Relaxed structures from a DFT study of an adlayer of atomic O on Ru(10-15)

They can include metastable forms and reference structures, such as a clean host or a free molecule. Learned potentials proposed many of the starting structures, and made any amorphous part.

A slab (ORu80), relaxed in rev-vdW-DF2 with the first 40 atoms held:
81
Lattice="12.5651 0 0 -1.1695 10.7792 0 0 0 22.5" pbc="T T F"
Ru 6.883 0.747 6
Ru 6.591 3.442 6
Ru 6.299 6.136 6
Ru 6.006 8.831 6
Ru 0.308 0.034 6.134
Ru 0.016 2.728 6.134
Ru -0.276 5.423 6.134
Ru -0.569 8.118 6.134
Ru 4.544 1.856 6.804
Ru 4.252 4.551 6.804
Ru 3.96 7.246 6.804
Ru 3.667 9.941 6.804
Ru 10.535 1.143 6.937
Ru 10.242 3.838 6.937
Ru 9.95 6.533 6.937
Ru 9.657 9.227 6.937
Ru 2.498 0.271 7.607
Ru 2.205 2.966 7.607
Ru 1.913 5.661 7.607
Ru 1.621 8.355 7.607
Ru 8.196 2.252 7.741
Ru 7.903 4.947 7.741
Ru 7.611 7.642 7.741
Ru 7.318 10.337 7.741
Ru 0.159 1.381 8.411
Ru -0.134 4.075 8.411
Ru -0.426 6.77 8.411
Ru -0.718 9.465 8.411
Ru 6.149 0.667 8.544
Ru 5.857 3.362 8.544
Ru 5.564 6.057 8.544
Ru 5.272 8.752 8.544
Ru 10.385 2.49 9.214
Ru 10.092 5.185 9.214
Ru 9.8 7.88 9.214
Ru 9.508 10.574 9.214
Ru 3.81 1.777 9.348
Ru 3.518 4.471 9.348
Ru 3.225 7.166 9.348
Ru 2.933 9.861 9.348
Ru 8.348 0.909 10.009
Ru 8.055 3.601 10.011
Ru 7.763 6.292 10.009
Ru 7.471 8.991 10.013
Ru 1.765 0.193 10.11
Ru 1.475 2.886 10.111
Ru 1.182 5.579 10.109
Ru 0.887 8.276 10.113
Ru 6.005 2.011 10.793
Ru 5.713 4.715 10.793
Ru 5.405 7.395 10.816
Ru 5.112 10.107 10.815
Ru 11.972 1.302 10.932
Ru 11.676 3.994 10.936
Ru 11.389 6.685 10.931
Ru 11.091 9.383 10.933
Ru 3.044 8.51 11.583
Ru 3.927 0.419 11.666
Ru 9.636 2.411 11.737
Ru 3.637 3.121 11.654
Ru 9.344 5.101 11.736
Ru 3.342 5.823 11.665
Ru 9.041 7.797 11.742
Ru 8.747 10.493 11.744
Ru 1.579 1.535 12.322
Ru 1.289 4.227 12.321
Ru 0.991 6.922 12.316
Ru 0.693 9.619 12.316
Ru 6.742 8.912 12.446
Ru 7.554 0.82 12.477
Ru 7.257 3.515 12.469
Ru 6.969 6.209 12.477
Ru 11.894 2.655 13.079
Ru 11.596 5.349 13.079
Ru 11.298 8.04 13.076
Ru 11.004 10.74 13.077
Ru 5.327 1.922 13.227
Ru 5.032 4.655 13.227
Ru 4.746 7.255 13.3
Ru 4.436 10.101 13.299
O 4.391 8.657 14.515

A slab (ORu80), relaxed in rev-vdW-DF2 with the first 40 atoms held:
81
Lattice="12.5651 0 0 -1.1695 10.7792 0 0 0 22.5" pbc="T T F"
Ru 6.883 0.747 6
Ru 6.591 3.442 6
Ru 6.299 6.136 6
Ru 6.006 8.831 6
Ru 0.308 0.034 6.134
Ru 0.016 2.728 6.134
Ru -0.276 5.423 6.134
Ru -0.569 8.118 6.134
Ru 4.544 1.856 6.804
Ru 4.252 4.551 6.804
Ru 3.96 7.246 6.804
Ru 3.667 9.941 6.804
Ru 10.535 1.143 6.937
Ru 10.242 3.838 6.937
Ru 9.95 6.533 6.937
Ru 9.657 9.227 6.937
Ru 2.498 0.271 7.607
Ru 2.205 2.966 7.607
Ru 1.913 5.661 7.607
Ru 1.621 8.355 7.607
Ru 8.196 2.252 7.741
Ru 7.903 4.947 7.741
Ru 7.611 7.642 7.741
Ru 7.318 10.337 7.741
Ru 0.159 1.381 8.411
Ru -0.134 4.075 8.411
Ru -0.426 6.77 8.411
Ru -0.718 9.465 8.411
Ru 6.149 0.667 8.544
Ru 5.857 3.362 8.544
Ru 5.564 6.057 8.544
Ru 5.272 8.752 8.544
Ru 10.385 2.49 9.214
Ru 10.092 5.185 9.214
Ru 9.8 7.88 9.214
Ru 9.508 10.574 9.214
Ru 3.81 1.777 9.348
Ru 3.518 4.471 9.348
Ru 3.225 7.166 9.348
Ru 2.933 9.861 9.348
Ru 8.349 0.902 10.011
Ru 8.057 3.6 10.008
Ru 7.764 6.301 10.008
Ru 7.459 8.99 9.989
Ru 1.772 0.18 10.136
Ru 1.476 2.892 10.108
Ru 1.184 5.575 10.108
Ru 0.893 8.287 10.136
Ru 6.003 2.019 10.795
Ru 5.718 4.711 10.791
Ru 5.421 7.403 10.794
Ru 5.123 10.099 10.795
Ru 11.966 1.303 10.933
Ru 11.67 3.993 10.944
Ru 11.382 6.684 10.933
Ru 11.086 9.383 10.922
Ru 3.632 3.121 11.646
Ru 3.338 5.815 11.646
Ru 3.915 0.421 11.651
Ru 9.629 2.405 11.736
Ru 9.336 5.106 11.737
Ru 9.046 7.795 11.749
Ru 3.036 8.512 11.652
Ru 8.753 10.497 11.751
Ru 1.599 1.593 12.306
Ru 1.279 4.226 12.324
Ru 1.026 6.869 12.306
Ru 0.77 9.625 12.38
Ru 7.545 0.821 12.469
Ru 7.256 3.515 12.47
Ru 6.964 6.21 12.469
Ru 6.671 8.903 12.469
Ru 12.086 0.037 13.13
Ru 11.895 2.629 13.087
Ru 11.598 5.375 13.086
Ru 11.225 7.946 13.13
Ru 5.321 1.938 13.23
Ru 5.026 4.636 13.224
Ru 4.736 7.334 13.227
Ru 4.437 10.023 13.231
O -0.441 9.493 13.983

A slab (ORu80), relaxed in rev-vdW-DF2 with the first 40 atoms held:
81
Lattice="12.5651 0 0 -1.1695 10.7792 0 0 0 22.5" pbc="T T F"
Ru 6.883 0.747 6
Ru 6.591 3.442 6
Ru 6.299 6.136 6
Ru 6.006 8.831 6
Ru 0.308 0.034 6.134
Ru 0.016 2.728 6.134
Ru -0.276 5.423 6.134
Ru -0.569 8.118 6.134
Ru 4.544 1.856 6.804
Ru 4.252 4.551 6.804
Ru 3.96 7.246 6.804
Ru 3.667 9.941 6.804
Ru 10.535 1.143 6.937
Ru 10.242 3.838 6.937
Ru 9.95 6.533 6.937
Ru 9.657 9.227 6.937
Ru 2.498 0.271 7.607
Ru 2.205 2.966 7.607
Ru 1.913 5.661 7.607
Ru 1.621 8.355 7.607
Ru 8.196 2.252 7.741
Ru 7.903 4.947 7.741
Ru 7.611 7.642 7.741
Ru 7.318 10.337 7.741
Ru 0.159 1.381 8.411
Ru -0.134 4.075 8.411
Ru -0.426 6.77 8.411
Ru -0.718 9.465 8.411
Ru 6.149 0.667 8.544
Ru 5.857 3.362 8.544
Ru 5.564 6.057 8.544
Ru 5.272 8.752 8.544
Ru 10.385 2.49 9.214
Ru 10.092 5.185 9.214
Ru 9.8 7.88 9.214
Ru 9.508 10.574 9.214
Ru 3.81 1.777 9.348
Ru 3.518 4.471 9.348
Ru 3.225 7.166 9.348
Ru 2.933 9.861 9.348
Ru 8.349 0.906 10.009
Ru 8.054 3.599 10.008
Ru 7.769 6.296 10.017
Ru 7.469 8.992 10.008
Ru 1.768 0.186 10.124
Ru 1.475 2.891 10.124
Ru 1.18 5.575 10.116
Ru 0.886 8.281 10.116
Ru 6 2.016 10.798
Ru 5.714 4.71 10.795
Ru 5.417 7.404 10.798
Ru 5.129 10.1 10.794
Ru 11.963 1.298 10.939
Ru 11.667 3.986 10.923
Ru 11.388 6.689 10.941
Ru 11.081 9.389 10.923
Ru 3.928 0.428 11.642
Ru 3.637 3.12 11.643
Ru 3.341 5.811 11.647
Ru 3.047 8.514 11.649
Ru 9.63 2.414 11.736
Ru 9.35 5.091 11.723
Ru 9.054 7.812 11.723
Ru 8.754 10.487 11.738
Ru 1.563 1.531 12.327
Ru 1.248 4.233 12.336
Ru 1.051 6.93 12.291
Ru 0.665 9.604 12.336
Ru 7.548 0.82 12.473
Ru 7.259 3.514 12.471
Ru 6.965 6.211 12.474
Ru 6.673 8.906 12.47
Ru 11.88 2.669 13.079
Ru 11.005 10.721 13.079
Ru 5.32 1.941 13.231
Ru 5.031 4.635 13.227
Ru 11.605 5.379 13.184
Ru 4.738 7.332 13.23
Ru 11.321 8.014 13.184
Ru 4.443 10.026 13.227
O 11.341 6.684 14.549

A slab (O4Ru80), relaxed in rev-vdW-DF2 with the first 40 atoms held:
84
Lattice="12.5651 0 0 -1.1695 10.7792 0 0 0 22.5" pbc="T T F"
Ru 6.883 0.747 6
Ru 6.591 3.442 6
Ru 6.299 6.136 6
Ru 6.006 8.831 6
Ru 0.308 0.034 6.134
Ru 0.016 2.728 6.134
Ru -0.276 5.423 6.134
Ru -0.569 8.118 6.134
Ru 4.544 1.856 6.804
Ru 4.252 4.551 6.804
Ru 3.96 7.246 6.804
Ru 3.667 9.941 6.804
Ru 10.535 1.143 6.937
Ru 10.242 3.838 6.937
Ru 9.95 6.533 6.937
Ru 9.657 9.227 6.937
Ru 2.498 0.271 7.607
Ru 2.205 2.966 7.607
Ru 1.913 5.661 7.607
Ru 1.621 8.355 7.607
Ru 8.196 2.252 7.741
Ru 7.903 4.947 7.741
Ru 7.611 7.642 7.741
Ru 7.318 10.337 7.741
Ru 0.159 1.381 8.411
Ru -0.134 4.075 8.411
Ru -0.426 6.77 8.411
Ru -0.718 9.465 8.411
Ru 6.149 0.667 8.544
Ru 5.857 3.362 8.544
Ru 5.564 6.057 8.544
Ru 5.272 8.752 8.544
Ru 10.385 2.49 9.214
Ru 10.092 5.185 9.214
Ru 9.8 7.88 9.214
Ru 9.508 10.574 9.214
Ru 3.81 1.777 9.348
Ru 3.518 4.471 9.348
Ru 3.225 7.166 9.348
Ru 2.933 9.861 9.348
Ru 8.355 0.905 10.019
Ru 8.056 3.607 10.016
Ru 7.756 6.296 9.996
Ru 7.47 8.984 10.018
Ru 1.764 0.193 10.113
Ru 1.47 2.885 10.104
Ru 1.183 5.59 10.14
Ru 0.896 8.266 10.136
Ru 6.001 2.028 10.801
Ru 5.712 4.697 10.797
Ru 5.408 7.417 10.805
Ru 5.124 10.091 10.804
Ru 11.685 3.992 10.926
Ru 11.373 6.688 10.923
Ru 11.101 9.389 10.925
Ru 11.951 1.297 10.952
Ru 3.915 0.428 11.593
Ru 3.324 5.825 11.597
Ru 9.638 2.421 11.711
Ru 3.64 3.117 11.688
Ru 9.347 5.097 11.742
Ru 9.05 7.805 11.747
Ru 3.056 8.502 11.688
Ru 8.766 10.48 11.71
Ru 1.617 1.537 12.299
Ru 1.307 4.176 12.3
Ru 0.716 9.675 12.299
Ru 7.618 0.828 12.442
Ru 7.039 6.218 12.439
Ru 1.06 6.926 12.37
Ru 7.246 3.516 12.491
Ru 6.662 8.902 12.491
Ru 11.525 5.217 13.141
Ru 11.193 8.16 13.143
Ru 11.889 2.742 13.201
Ru 11.042 10.651 13.203
Ru 5.32 2.005 13.291
Ru 5.033 4.579 13.288
Ru 4.735 7.391 13.298
Ru 4.456 9.963 13.293
O -0.175 6.807 13.957
O 11.724 1.271 14.379
O 5.266 0.575 14.524
O 4.692 5.955 14.533

A slab (O4Ru80), relaxed in rev-vdW-DF2 with the first 40 atoms held:
84
Lattice="12.5651 0 0 -1.1695 10.7792 0 0 0 22.5" pbc="T T F"
Ru 6.883 0.747 6
Ru 6.591 3.442 6
Ru 6.299 6.136 6
Ru 6.006 8.831 6
Ru 0.308 0.034 6.134
Ru 0.016 2.728 6.134
Ru -0.276 5.423 6.134
Ru -0.569 8.118 6.134
Ru 4.544 1.856 6.804
Ru 4.252 4.551 6.804
Ru 3.96 7.246 6.804
Ru 3.667 9.941 6.804
Ru 10.535 1.143 6.937
Ru 10.242 3.838 6.937
Ru 9.95 6.533 6.937
Ru 9.657 9.227 6.937
Ru 2.498 0.271 7.607
Ru 2.205 2.966 7.607
Ru 1.913 5.661 7.607
Ru 1.621 8.355 7.607
Ru 8.196 2.252 7.741
Ru 7.903 4.947 7.741
Ru 7.611 7.642 7.741
Ru 7.318 10.337 7.741
Ru 0.159 1.381 8.411
Ru -0.134 4.075 8.411
Ru -0.426 6.77 8.411
Ru -0.718 9.465 8.411
Ru 6.149 0.667 8.544
Ru 5.857 3.362 8.544
Ru 5.564 6.057 8.544
Ru 5.272 8.752 8.544
Ru 10.385 2.49 9.214
Ru 10.092 5.185 9.214
Ru 9.8 7.88 9.214
Ru 9.508 10.574 9.214
Ru 3.81 1.777 9.348
Ru 3.518 4.471 9.348
Ru 3.225 7.166 9.348
Ru 2.933 9.861 9.348
Ru 8.34 0.905 10.001
Ru 8.062 3.601 10.016
Ru 7.755 6.294 10.001
Ru 7.477 8.991 10.016
Ru 1.769 0.212 10.124
Ru 1.478 2.868 10.129
Ru 1.183 5.602 10.125
Ru 0.893 8.257 10.129
Ru 6.001 2 10.801
Ru 5.709 4.723 10.801
Ru 5.417 7.389 10.801
Ru 5.124 10.113 10.802
Ru 11.973 1.301 10.915
Ru 11.671 3.994 10.938
Ru 11.388 6.691 10.916
Ru 11.087 9.384 10.937
Ru 3.618 3.112 11.598
Ru 3.033 8.501 11.598
Ru 3.93 0.434 11.688
Ru 9.637 2.413 11.736
Ru 9.341 5.099 11.74
Ru 3.345 5.824 11.688
Ru 9.052 7.803 11.737
Ru 8.756 10.488 11.74
Ru 1.337 4.234 12.285
Ru 0.751 9.625 12.285
Ru 1.635 1.546 12.377
Ru 7.324 3.522 12.441
Ru 1.052 6.937 12.377
Ru 6.74 8.912 12.44
Ru 7.545 0.816 12.489
Ru 6.961 6.205 12.488
Ru 11.828 2.739 13.13
Ru 11.539 5.252 13.128
Ru 11.24 8.129 13.13
Ru 10.958 10.644 13.129
Ru 5.333 1.877 13.293
Ru 5.026 4.695 13.291
Ru 4.748 7.266 13.293
Ru 4.441 10.084 13.291
O 0.46 1.408 14.015
O -0.128 6.797 14.011
O 4.981 3.266 14.528
O 4.394 8.655 14.528

A slab (O4Ru80), relaxed in rev-vdW-DF2 with the first 40 atoms held:
84
Lattice="12.5651 0 0 -1.1695 10.7792 0 0 0 22.5" pbc="T T F"
Ru 6.883 0.747 6
Ru 6.591 3.442 6
Ru 6.299 6.136 6
Ru 6.006 8.831 6
Ru 0.308 0.034 6.134
Ru 0.016 2.728 6.134
Ru -0.276 5.423 6.134
Ru -0.569 8.118 6.134
Ru 4.544 1.856 6.804
Ru 4.252 4.551 6.804
Ru 3.96 7.246 6.804
Ru 3.667 9.941 6.804
Ru 10.535 1.143 6.937
Ru 10.242 3.838 6.937
Ru 9.95 6.533 6.937
Ru 9.657 9.227 6.937
Ru 2.498 0.271 7.607
Ru 2.205 2.966 7.607
Ru 1.913 5.661 7.607
Ru 1.621 8.355 7.607
Ru 8.196 2.252 7.741
Ru 7.903 4.947 7.741
Ru 7.611 7.642 7.741
Ru 7.318 10.337 7.741
Ru 0.159 1.381 8.411
Ru -0.134 4.075 8.411
Ru -0.426 6.77 8.411
Ru -0.718 9.465 8.411
Ru 6.149 0.667 8.544
Ru 5.857 3.362 8.544
Ru 5.564 6.057 8.544
Ru 5.272 8.752 8.544
Ru 10.385 2.49 9.214
Ru 10.092 5.185 9.214
Ru 9.8 7.88 9.214
Ru 9.508 10.574 9.214
Ru 3.81 1.777 9.348
Ru 3.518 4.471 9.348
Ru 3.225 7.166 9.348
Ru 2.933 9.861 9.348
Ru 8.351 0.906 10.02
Ru 8.058 3.601 10.016
Ru 7.766 6.295 10.02
Ru 7.473 8.991 10.016
Ru 1.765 0.188 10.118
Ru 1.471 2.892 10.124
Ru 1.18 5.577 10.117
Ru 0.886 8.281 10.124
Ru 5.996 1.998 10.808
Ru 5.709 4.724 10.8
Ru 5.411 7.387 10.808
Ru 5.125 10.114 10.8
Ru 11.969 1.299 10.947
Ru 11.668 3.99 10.92
Ru 11.386 6.689 10.945
Ru 11.083 9.381 10.921
Ru 3.63 3.119 11.591
Ru 3.046 8.509 11.59
Ru 3.941 0.428 11.683
Ru 9.636 2.427 11.712
Ru 9.349 5.085 11.716
Ru 3.356 5.818 11.683
Ru 9.052 7.817 11.713
Ru 8.764 10.474 11.714
Ru 1.62 1.542 12.303
Ru 1.248 4.227 12.319
Ru 1.035 6.932 12.302
Ru 0.664 9.617 12.319
Ru 7.322 3.521 12.442
Ru 6.737 8.91 12.442
Ru 7.548 0.817 12.494
Ru 6.963 6.207 12.494
Ru 11.896 2.72 13.183
Ru 11.605 5.287 13.184
Ru 11.312 8.107 13.183
Ru 11.023 10.675 13.184
Ru 5.335 1.88 13.296
Ru 5.025 4.697 13.288
Ru 4.75 7.269 13.296
Ru 4.44 10.087 13.288
O 11.76 1.275 14.406
O 11.177 6.667 14.41
O 4.965 3.269 14.524
O 4.381 8.659 14.525

A slab (O4Ru80), relaxed in rev-vdW-DF2 with the first 40 atoms held:
84
Lattice="12.5651 0 0 -1.1695 10.7792 0 0 0 22.5" pbc="T T F"
Ru 6.883 0.747 6
Ru 6.591 3.442 6
Ru 6.299 6.136 6
Ru 6.006 8.831 6
Ru 0.308 0.034 6.134
Ru 0.016 2.728 6.134
Ru -0.276 5.423 6.134
Ru -0.569 8.118 6.134
Ru 4.544 1.856 6.804
Ru 4.252 4.551 6.804
Ru 3.96 7.246 6.804
Ru 3.667 9.941 6.804
Ru 10.535 1.143 6.937
Ru 10.242 3.838 6.937
Ru 9.95 6.533 6.937
Ru 9.657 9.227 6.937
Ru 2.498 0.271 7.607
Ru 2.205 2.966 7.607
Ru 1.913 5.661 7.607
Ru 1.621 8.355 7.607
Ru 8.196 2.252 7.741
Ru 7.903 4.947 7.741
Ru 7.611 7.642 7.741
Ru 7.318 10.337 7.741
Ru 0.159 1.381 8.411
Ru -0.134 4.075 8.411
Ru -0.426 6.77 8.411
Ru -0.718 9.465 8.411
Ru 6.149 0.667 8.544
Ru 5.857 3.362 8.544
Ru 5.564 6.057 8.544
Ru 5.272 8.752 8.544
Ru 10.385 2.49 9.214
Ru 10.092 5.185 9.214
Ru 9.8 7.88 9.214
Ru 9.508 10.574 9.214
Ru 3.81 1.777 9.348
Ru 3.518 4.471 9.348
Ru 3.225 7.166 9.348
Ru 2.933 9.861 9.348
Ru 8.345 0.906 10.014
Ru 8.063 3.601 10.018
Ru 7.76 6.295 10.014
Ru 7.478 8.991 10.018
Ru 1.763 0.198 10.116
Ru 1.473 2.878 10.124
Ru 1.178 5.587 10.116
Ru 0.888 8.268 10.124
Ru 6.004 2.004 10.8
Ru 5.701 4.723 10.808
Ru 5.419 7.394 10.8
Ru 5.116 10.113 10.808
Ru 11.973 1.301 10.914
Ru 11.388 6.691 10.914
Ru 11.664 3.993 10.953
Ru 11.079 9.383 10.953
Ru 3.63 3.123 11.589
Ru 3.046 8.513 11.589
Ru 3.939 0.426 11.684
Ru 9.639 2.391 11.713
Ru 9.341 5.121 11.714
Ru 3.354 5.816 11.684
Ru 9.054 7.78 11.713
Ru 8.757 10.511 11.714
Ru 1.543 1.527 12.321
Ru 1.323 4.232 12.301
Ru 0.958 6.917 12.321
Ru 0.738 9.621 12.301
Ru 7.33 3.524 12.444
Ru 6.746 8.913 12.444
Ru 7.541 0.819 12.493
Ru 6.956 6.209 12.493
Ru 12.179 0.026 13.183
Ru 11.91 2.589 13.183
Ru 11.594 5.416 13.183
Ru 11.325 7.979 13.183
Ru 5.33 1.879 13.288
Ru 5.027 4.698 13.295
Ru 4.745 7.269 13.288
Ru 4.442 10.087 13.295
O 11.465 3.971 14.403
O 10.88 9.361 14.403
O 4.968 3.262 14.524
O 4.383 8.652 14.524

A slab (O8Ru80), relaxed in rev-vdW-DF2 with the first 40 atoms held:
88
Lattice="12.5651 0 0 -1.1695 10.7792 0 0 0 22.5" pbc="T T F"
Ru 6.883 0.747 6
Ru 6.591 3.442 6
Ru 6.299 6.136 6
Ru 6.006 8.831 6
Ru 0.308 0.034 6.134
Ru 0.016 2.728 6.134
Ru -0.276 5.423 6.134
Ru -0.569 8.118 6.134
Ru 4.544 1.856 6.804
Ru 4.252 4.551 6.804
Ru 3.96 7.246 6.804
Ru 3.667 9.941 6.804
Ru 10.535 1.143 6.937
Ru 10.242 3.838 6.937
Ru 9.95 6.533 6.937
Ru 9.657 9.227 6.937
Ru 2.498 0.271 7.607
Ru 2.205 2.966 7.607
Ru 1.913 5.661 7.607
Ru 1.621 8.355 7.607
Ru 8.196 2.252 7.741
Ru 7.903 4.947 7.741
Ru 7.611 7.642 7.741
Ru 7.318 10.337 7.741
Ru 0.159 1.381 8.411
Ru -0.134 4.075 8.411
Ru -0.426 6.77 8.411
Ru -0.718 9.465 8.411
Ru 6.149 0.667 8.544
Ru 5.857 3.362 8.544
Ru 5.564 6.057 8.544
Ru 5.272 8.752 8.544
Ru 10.385 2.49 9.214
Ru 10.092 5.185 9.214
Ru 9.8 7.88 9.214
Ru 9.508 10.574 9.214
Ru 3.81 1.777 9.348
Ru 3.518 4.471 9.348
Ru 3.225 7.166 9.348
Ru 2.933 9.861 9.348
Ru 8.333 0.903 9.976
Ru 8.08 3.599 10.032
Ru 7.748 6.293 9.976
Ru 7.495 8.988 10.032
Ru 1.764 0.213 10.147
Ru 1.462 2.873 10.106
Ru 1.179 5.603 10.147
Ru 0.877 8.263 10.106
Ru 5.979 1.987 10.817
Ru 5.674 4.728 10.823
Ru 5.394 7.376 10.817
Ru 5.09 10.118 10.823
Ru 12.003 1.299 10.914
Ru 11.418 6.688 10.914
Ru 11.654 3.999 10.952
Ru 11.069 9.389 10.952
Ru 3.674 3.12 11.616
Ru 3.089 8.51 11.616
Ru 3.975 0.425 11.653
Ru 9.66 2.436 11.747
Ru 9.37 5.074 11.739
Ru 3.39 5.814 11.653
Ru 9.075 7.825 11.747
Ru 8.786 10.463 11.739
Ru 1.534 1.424 12.415
Ru 7.286 3.515 12.439
Ru 1.26 4.286 12.36
Ru 0.949 6.814 12.414
Ru 6.701 8.905 12.439
Ru 0.675 9.676 12.361
Ru 7.52 0.812 12.538
Ru 6.935 6.202 12.538
O 9.393 1.009 13.171
Ru 11.87 2.616 13.2
O 2.453 2.978 13.244
Ru 11.617 5.383 13.198
O 8.808 6.398 13.171
Ru 11.286 8.005 13.2
O 1.868 8.367 13.244
Ru 11.032 10.773 13.198
Ru 5.374 1.867 13.311
Ru 5.068 4.711 13.317
Ru 4.789 7.256 13.311
Ru 4.483 10.1 13.317
O 5.097 3.274 14.546
O 11.437 3.958 14.459
O 4.512 8.663 14.546
O 10.852 9.348 14.459

A slab (O8Ru80), relaxed in rev-vdW-DF2 with the first 40 atoms held:
88
Lattice="12.5651 0 0 -1.1695 10.7792 0 0 0 22.5" pbc="T T F"
Ru 6.883 0.747 6
Ru 6.591 3.442 6
Ru 6.299 6.136 6
Ru 6.006 8.831 6
Ru 0.308 0.034 6.134
Ru 0.016 2.728 6.134
Ru -0.276 5.423 6.134
Ru -0.569 8.118 6.134
Ru 4.544 1.856 6.804
Ru 4.252 4.551 6.804
Ru 3.96 7.246 6.804
Ru 3.667 9.941 6.804
Ru 10.535 1.143 6.937
Ru 10.242 3.838 6.937
Ru 9.95 6.533 6.937
Ru 9.657 9.227 6.937
Ru 2.498 0.271 7.607
Ru 2.205 2.966 7.607
Ru 1.913 5.661 7.607
Ru 1.621 8.355 7.607
Ru 8.196 2.252 7.741
Ru 7.903 4.947 7.741
Ru 7.611 7.642 7.741
Ru 7.318 10.337 7.741
Ru 0.159 1.381 8.411
Ru -0.134 4.075 8.411
Ru -0.426 6.77 8.411
Ru -0.718 9.465 8.411
Ru 6.149 0.667 8.544
Ru 5.857 3.362 8.544
Ru 5.564 6.057 8.544
Ru 5.272 8.752 8.544
Ru 10.385 2.49 9.214
Ru 10.092 5.185 9.214
Ru 9.8 7.88 9.214
Ru 9.508 10.574 9.214
Ru 3.81 1.777 9.348
Ru 3.518 4.471 9.348
Ru 3.225 7.166 9.348
Ru 2.933 9.861 9.348
Ru 8.329 0.904 9.977
Ru 8.083 3.607 10.03
Ru 7.744 6.294 9.977
Ru 7.499 8.996 10.03
Ru 1.748 0.2 10.103
Ru 1.163 5.59 10.103
Ru 1.478 2.867 10.152
Ru 0.893 8.257 10.152
Ru 5.977 1.982 10.82
Ru 5.673 4.741 10.825
Ru 5.393 7.372 10.82
Ru 5.088 10.131 10.825
Ru 12.005 1.306 10.917
Ru 11.42 6.696 10.917
Ru 11.658 3.983 10.956
Ru 11.073 9.373 10.956
Ru 3.663 3.132 11.571
Ru 3.078 8.522 11.571
Ru 3.977 0.44 11.682
Ru 9.656 2.445 11.74
Ru 9.37 5.079 11.746
Ru 3.392 5.829 11.682
Ru 9.072 7.835 11.74
Ru 8.785 10.469 11.746
Ru 1.514 1.633 12.419
Ru 7.273 3.519 12.441
Ru 1.276 4.173 12.365
Ru 0.929 7.023 12.419
Ru 6.689 8.908 12.441
Ru 0.691 9.562 12.365
Ru 7.514 0.819 12.544
Ru 6.929 6.209 12.544
O 9.389 1.028 13.165
Ru 11.915 2.625 13.201
Ru 11.57 5.388 13.2
O 8.804 6.418 13.165
Ru 11.33 8.014 13.201
Ru 10.985 10.777 13.2
O 2.727 0.315 13.3
Ru 5.375 1.891 13.325
Ru 5.068 4.704 13.325
O 2.142 5.705 13.3
Ru 4.79 7.281 13.325
Ru 4.483 10.094 13.325
O 11.42 3.971 14.452
O 10.835 9.36 14.452
O 5.05 3.28 14.568
O 4.465 8.67 14.568

A slab (O8Ru80), relaxed in rev-vdW-DF2 with the first 40 atoms held:
88
Lattice="12.5651 0 0 -1.1695 10.7792 0 0 0 22.5" pbc="T T F"
Ru 6.883 0.747 6
Ru 6.591 3.442 6
Ru 6.299 6.136 6
Ru 6.006 8.831 6
Ru 0.308 0.034 6.134
Ru 0.016 2.728 6.134
Ru -0.276 5.423 6.134
Ru -0.569 8.118 6.134
Ru 4.544 1.856 6.804
Ru 4.252 4.551 6.804
Ru 3.96 7.246 6.804
Ru 3.667 9.941 6.804
Ru 10.535 1.143 6.937
Ru 10.242 3.838 6.937
Ru 9.95 6.533 6.937
Ru 9.657 9.227 6.937
Ru 2.498 0.271 7.607
Ru 2.205 2.966 7.607
Ru 1.913 5.661 7.607
Ru 1.621 8.355 7.607
Ru 8.196 2.252 7.741
Ru 7.903 4.947 7.741
Ru 7.611 7.642 7.741
Ru 7.318 10.337 7.741
Ru 0.159 1.381 8.411
Ru -0.134 4.075 8.411
Ru -0.426 6.77 8.411
Ru -0.718 9.465 8.411
Ru 6.149 0.667 8.544
Ru 5.857 3.362 8.544
Ru 5.564 6.057 8.544
Ru 5.272 8.752 8.544
Ru 10.385 2.49 9.214
Ru 10.092 5.185 9.214
Ru 9.8 7.88 9.214
Ru 9.508 10.574 9.214
Ru 3.81 1.777 9.348
Ru 3.518 4.471 9.348
Ru 3.225 7.166 9.348
Ru 2.933 9.861 9.348
Ru 8.381 0.913 10.028
Ru 8.04 3.597 9.979
Ru 7.796 6.303 10.028
Ru 7.455 8.987 9.979
Ru 1.765 0.199 10.147
Ru 1.455 2.886 10.102
Ru 1.18 5.588 10.147
Ru 0.87 8.276 10.102
Ru 5.968 2.041 10.819
Ru 5.679 4.674 10.821
Ru 5.383 7.43 10.819
Ru 5.094 10.064 10.821
Ru 11.956 1.291 10.94
Ru 11.712 4.003 10.928
Ru 11.371 6.68 10.94
Ru 11.127 9.393 10.928
Ru 3.955 0.429 11.568
Ru 3.37 5.819 11.568
Ru 3.689 3.117 11.675
Ru 3.104 8.506 11.675
Ru 9.671 2.361 11.768
Ru 9.365 5.154 11.756
Ru 9.086 7.751 11.768
Ru 8.78 10.544 11.756
Ru 7.561 0.819 12.439
Ru 1.536 1.447 12.404
Ru 1.287 4.301 12.365
Ru 6.976 6.209 12.439
Ru 0.952 6.836 12.404
Ru 0.702 9.69 12.365
Ru 7.203 3.508 12.534
Ru 6.618 8.898 12.534
O 9.047 3.717 13.143
O 8.462 9.106 13.143
Ru 12.221 0.02 13.206
Ru 11.889 2.587 13.203
Ru 11.636 5.41 13.206
Ru 11.304 7.976 13.203
Ru 5.357 2.003 13.323
O 2.45 2.985 13.3
Ru 5.076 4.581 13.324
Ru 4.773 7.393 13.323
O 1.865 8.374 13.3
Ru 4.492 9.97 13.324
O 11.498 3.965 14.436
O 10.913 9.354 14.435
O 5.343 0.579 14.569
O 4.759 5.968 14.569
